Relaxed point defects in SmLa2Al6 (P6/mmm)

Each is one defect in a periodic cell, named by the atoms that it adds and removes. Nearby atoms may have rearranged, and its site needn't be the most stable one. Unless it was free, the lattice is the bulk crystal's, which may come from another functional.

One interstitial H atom (Al6HLa2Sm), relaxed in r2SCAN with the lattice free:
10
Lattice="2.2886 3.964 0.0001 2.2886 -3.964 0 0.0001 0.0001 -11.7315" pbc="T T T"
Sm 4.462 -0.064 -11.534
Al 2.173 1.257 -9.87
Al 2.173 -1.386 -9.777
H 2.173 -1.386 -7.886
La 4.462 -0.064 -7.731
Al 2.173 1.257 -5.67
Al 2.173 -1.386 -5.517
La 4.462 -0.065 -3.637
Al 2.173 -1.386 -1.679
Al 2.173 1.257 -1.523
